Relaxed structures: Fm-3m TiN(100) on P6/mmm AlB2(10-12)

4 cells of TiN(100) on 2 of AlB2(10-12), with [01-1] along [1-210]; the film is strained by +2.2% and −0.1% in the plane and −0.2% along its normal. The learned potential PET-MAD placed the film on the substrate, for up to three pairs of terminations. DFT then relaxed up to 6 Å on each side of the interface, with the rest of the substrate held and the rest of the film rigid, and the same atoms of each slab alone.

The interface (16 Al, 32 B, 24 N and 24 Ti atoms), relaxed in r2SCAN+rVV10:
96
Lattice="5.9766 0 0 0 6.1195 0 0 0 35.84" pbc="T T F"
Al 2.986 0.744 6.542
Al 5.974 0.744 6.542
B 2.984 4.585 7.178
B 5.972 4.585 7.178
B 1.49 5.321 7.479
B 4.479 5.321 7.479
Al 1.485 3.047 7.663
Al 4.473 3.047 7.663
B 1.496 0.739 8.356
B 4.484 0.739 8.356
B 0 1.444 8.833
B 2.989 1.444 8.833
Al 2.987 5.212 9.312
Al 5.975 5.212 9.312
B 0.002 2.881 9.783
B 2.99 2.881 9.783
B 1.495 3.603 10.244
B 4.483 3.603 10.244
Al 1.491 1.305 10.66
Al 4.48 1.305 10.66
B 1.495 5.087 11.121
B 4.484 5.087 11.121
B 0 5.813 11.586
B 2.988 5.813 11.586
Al 0 3.483 12.047
Al 2.988 3.483 12.047
B 2.988 1.15 12.494
B 5.976 1.15 12.494
B 1.494 1.864 12.97
B 4.482 1.865 12.97
Al 1.493 5.701 13.459
Al 4.481 5.701 13.459
B 1.494 3.333 13.852
B 4.482 3.334 13.853
B -0.001 4.068 14.288
B 2.987 4.068 14.289
Al 2.987 1.69 14.904
Al 5.975 1.69 14.904
B 2.987 5.546 15.229
B 5.975 5.545 15.228
B 1.493 0.103 15.767
B 4.481 0.104 15.768
Al 1.493 3.923 16.09
Al 4.481 3.923 16.091
B 1.493 1.648 16.563
B 4.481 1.649 16.563
B 2.987 2.324 17.259
B 5.975 2.324 17.259
Ti 1.492 0.829 18.68
Ti 4.481 0.829 18.68
N 2.986 2.472 18.784
N 5.975 2.472 18.784
N 2.986 5.517 18.773
N 5.975 5.517 18.773
Ti 1.492 4.094 18.879
Ti 4.48 4.094 18.878
N 1.492 0.93 20.838
N 4.48 0.93 20.838
Ti 2.986 2.427 20.863
Ti 5.974 2.427 20.863
N 1.492 3.989 20.871
N 4.48 3.989 20.87
Ti 2.986 5.539 20.916
Ti 5.974 5.539 20.916
Ti 4.48 3.986 22.95
Ti 1.492 0.927 22.968
Ti 4.48 0.927 22.968
N 2.986 2.453 22.977
N 5.974 2.453 22.977
Ti 1.492 3.985 22.95
N 2.986 5.522 23.004
N 5.975 5.522 23.004
N 1.494 0.926 25.069
N 4.482 0.926 25.069
Ti 2.985 2.457 25.096
Ti 5.974 2.457 25.096
N 1.494 3.986 25.069
N 4.482 3.986 25.069
Ti 2.985 5.516 25.096
Ti 5.974 5.516 25.096
Ti 1.492 0.925 27.17
Ti 4.481 0.925 27.17
N 0 2.455 27.19
N 2.988 2.455 27.19
Ti 1.492 3.985 27.17
Ti 4.481 3.985 27.17
N 0 5.515 27.19
N 2.988 5.515 27.19
Ti 0 2.454 29.16
Ti 2.988 2.454 29.16
Ti 0 5.514 29.16
Ti 2.988 5.514 29.16
N 1.496 0.927 29.332
N 4.484 0.927 29.332
N 1.496 3.986 29.332
N 4.484 3.986 29.332

The slab of P6/mmm AlB2(10-12) alone (16 Al and 32 B atoms), relaxed in r2SCAN+rVV10:
48
Lattice="5.9766 0 0 0 6.1195 0 0 0 24" pbc="T T F"
Al 2.986 0.744 6.834
Al 5.974 0.744 6.834
B 2.984 4.585 7.47
B 5.972 4.585 7.47
B 1.49 5.321 7.771
B 4.479 5.321 7.771
Al 1.485 3.047 7.955
Al 4.473 3.047 7.955
B 1.496 0.739 8.649
B 4.484 0.739 8.649
B 0 1.444 9.126
B 2.989 1.444 9.126
Al 2.987 5.212 9.604
Al 5.975 5.212 9.604
B 0.002 2.881 10.076
B 2.99 2.881 10.076
B 1.495 3.603 10.536
B 4.483 3.603 10.536
Al 1.491 1.305 10.952
Al 4.48 1.305 10.952
B 1.495 5.087 11.413
B 4.484 5.087 11.413
B 0 5.813 11.879
B 2.988 5.813 11.879
Al 0 3.483 12.339
Al 2.988 3.483 12.339
B -0.001 1.145 12.796
B 2.988 1.145 12.796
B 1.494 1.884 13.246
B 4.482 1.884 13.246
Al 1.494 5.675 13.784
Al 4.482 5.675 13.784
B 1.494 3.365 14.13
B 4.482 3.365 14.13
B 0 4.107 14.572
B 2.988 4.107 14.572
Al 0 1.73 15.162
Al 2.988 1.73 15.162
B 0 5.564 15.538
B 2.988 5.564 15.538
B 1.494 0.173 16.023
B 4.482 0.173 16.023
Al 1.495 4.037 16.777
Al 4.483 4.037 16.777
B 1.494 1.769 16.867
B 4.483 1.769 16.867
B 0 2.52 17.197
B 2.989 2.52 17.197

The strained slab of Fm-3m TiN(100) alone (24 N and 24 Ti atoms), relaxed in r2SCAN+rVV10:
48
Lattice="5.9766 0 0 0 6.1195 0 0 0 24" pbc="T T F"
N 2.981 2.263 6.71
N 5.97 2.263 6.71
N 2.982 5.322 6.71
N 5.97 5.322 6.71
Ti 1.487 0.733 6.87
Ti 4.476 0.733 6.87
Ti 1.487 3.792 6.87
Ti 4.475 3.792 6.87
N 1.487 0.733 8.837
N 4.476 0.733 8.837
N 1.487 3.793 8.837
N 4.475 3.793 8.837
Ti 2.982 2.263 8.872
Ti 5.969 2.263 8.872
Ti 2.982 5.323 8.872
Ti 5.969 5.323 8.872
Ti 1.487 0.733 10.925
Ti 4.476 0.733 10.925
Ti 1.487 3.793 10.925
Ti 4.476 3.793 10.925
N 2.981 2.263 10.974
N 5.97 2.263 10.974
N 2.981 5.322 10.974
N 5.97 5.323 10.974
N 1.489 0.733 13.04
N 4.477 0.733 13.04
N 1.489 3.793 13.04
N 4.477 3.793 13.04
Ti 2.98 2.264 13.068
Ti 5.969 2.264 13.068
Ti 2.98 5.324 13.068
Ti 5.969 5.324 13.068
Ti 1.487 0.732 15.142
Ti 4.476 0.732 15.142
Ti 1.487 3.792 15.142
Ti 4.476 3.792 15.142
N 2.983 2.262 15.162
N 5.971 2.262 15.162
N 2.983 5.322 15.162
N 5.971 5.322 15.162
Ti 2.983 2.261 17.132
Ti 5.971 2.261 17.132
Ti 2.983 5.321 17.132
Ti 5.971 5.321 17.132
N 1.491 0.734 17.303
N 4.479 0.734 17.303
N 1.491 3.793 17.303
N 4.479 3.793 17.303

The interface (16 Al, 32 B, 24 N and 24 Ti atoms), relaxed in r2SCAN+rVV10:
96
Lattice="5.9766 0 0 0 6.1195 0 0 0 35.84" pbc="T T F"
B 2.984 4.575 6.566
B 5.973 4.575 6.566
B 1.491 5.336 6.816
B 4.479 5.336 6.816
Al 1.49 3.091 7.249
Al 4.478 3.091 7.249
B 1.491 0.769 7.677
B 4.48 0.769 7.677
B 2.986 1.443 8.18
B 5.974 1.443 8.18
Al 2.986 5.315 8.642
Al 5.975 5.315 8.642
B 0.001 2.863 9.169
B 2.99 2.863 9.169
B 1.494 3.596 9.609
B 4.483 3.596 9.609
Al 1.492 1.297 10.008
Al 4.48 1.297 10.008
B 1.497 5.085 10.467
B 4.485 5.085 10.467
B 0.001 5.811 10.948
B 2.99 5.811 10.948
Al 0 3.483 11.398
Al 2.988 3.483 11.398
B 0 1.153 11.858
B 2.988 1.153 11.858
B 1.494 1.88 12.313
B 4.482 1.88 12.313
Al 1.494 5.651 12.806
Al 4.483 5.651 12.806
B 1.494 3.356 13.212
B 4.482 3.356 13.212
B 0 4.074 13.672
B 2.988 4.074 13.672
Al 0 1.83 14.184
Al 2.988 1.83 14.184
B 0 5.522 14.618
B 2.988 5.522 14.619
B 1.494 0.173 15.002
B 4.482 0.173 15.002
B 1.493 1.652 15.971
B 4.481 1.652 15.971
Al 1.492 4.052 16.096
Al 4.481 4.052 16.096
B 2.987 2.396 16.392
B 5.976 2.396 16.392
Al 2.987 0.173 16.861
Al 5.975 0.173 16.861
Ti 1.492 2.192 18.52
Ti 4.48 2.192 18.521
N 2.986 0.55 18.763
N 5.974 0.55 18.763
N 2.986 3.65 18.889
N 5.974 3.65 18.889
Ti 1.491 5.054 18.89
Ti 4.48 5.054 18.89
Ti 2.986 0.577 20.84
Ti 5.974 0.577 20.84
N 1.491 2.085 20.831
N 4.48 2.085 20.831
Ti 2.985 3.588 20.911
Ti 5.973 3.588 20.911
N 1.491 5.151 20.907
N 4.479 5.151 20.907
N 2.985 0.564 22.987
N 5.974 0.564 22.987
Ti 1.491 2.076 22.994
Ti 4.479 2.075 22.994
N 2.985 3.605 23.013
N 5.974 3.605 23.013
Ti 1.491 5.157 22.97
Ti 4.48 5.157 22.97
Ti 2.984 0.556 25.109
Ti 5.973 0.556 25.109
N 1.493 2.085 25.082
N 4.481 2.085 25.082
Ti 2.984 3.616 25.109
Ti 5.973 3.616 25.109
N 1.493 5.145 25.082
N 4.481 5.145 25.082
N 2.987 0.555 27.203
N 5.975 0.555 27.203
Ti 1.491 2.085 27.183
Ti 4.479 2.085 27.183
N 2.987 3.615 27.203
N 5.975 3.615 27.203
Ti 1.491 5.144 27.183
Ti 4.479 5.144 27.183
Ti 2.987 0.554 29.174
Ti 5.976 0.554 29.174
Ti 2.987 3.614 29.174
Ti 5.976 3.614 29.174
N 1.495 2.086 29.345
N 4.483 2.086 29.345
N 1.495 5.146 29.345
N 4.483 5.146 29.345

The slab of P6/mmm AlB2(10-12) alone (16 Al and 32 B atoms), relaxed in r2SCAN+rVV10:
48
Lattice="5.9766 0 0 0 6.1195 0 0 0 24" pbc="T T F"
B 2.984 4.575 6.804
B 5.973 4.575 6.804
B 1.491 5.336 7.054
B 4.479 5.336 7.054
Al 1.49 3.091 7.487
Al 4.478 3.091 7.487
B 1.491 0.769 7.915
B 4.48 0.769 7.915
B 2.986 1.443 8.418
B 5.974 1.443 8.418
Al 2.986 5.315 8.88
Al 5.975 5.315 8.88
B 0.001 2.863 9.407
B 2.99 2.863 9.407
B 1.494 3.596 9.846
B 4.483 3.596 9.846
Al 1.492 1.297 10.246
Al 4.48 1.297 10.246
B 1.497 5.085 10.705
B 4.485 5.085 10.705
B 0.001 5.811 11.186
B 2.99 5.811 11.186
Al 0 3.483 11.635
Al 2.988 3.483 11.635
B 0 1.153 12.096
B 2.988 1.153 12.096
B 1.494 1.893 12.525
B 4.483 1.893 12.525
Al 1.494 5.663 13.06
Al 4.483 5.663 13.06
B 1.494 3.374 13.441
B 4.483 3.374 13.44
B 0 4.101 13.889
B 2.989 4.102 13.889
Al 0 1.904 14.473
Al 2.989 1.904 14.473
B 0.001 5.589 14.783
B 2.989 5.59 14.783
B 1.494 0.227 15.198
B 4.483 0.227 15.198
B 1.495 1.591 16.272
B 4.483 1.591 16.272
B 0 2.161 16.833
B 2.989 2.161 16.834
Al 0.001 5.996 16.962
Al 2.988 5.997 16.962
Al 1.495 3.628 17.286
Al 4.483 3.628 17.286
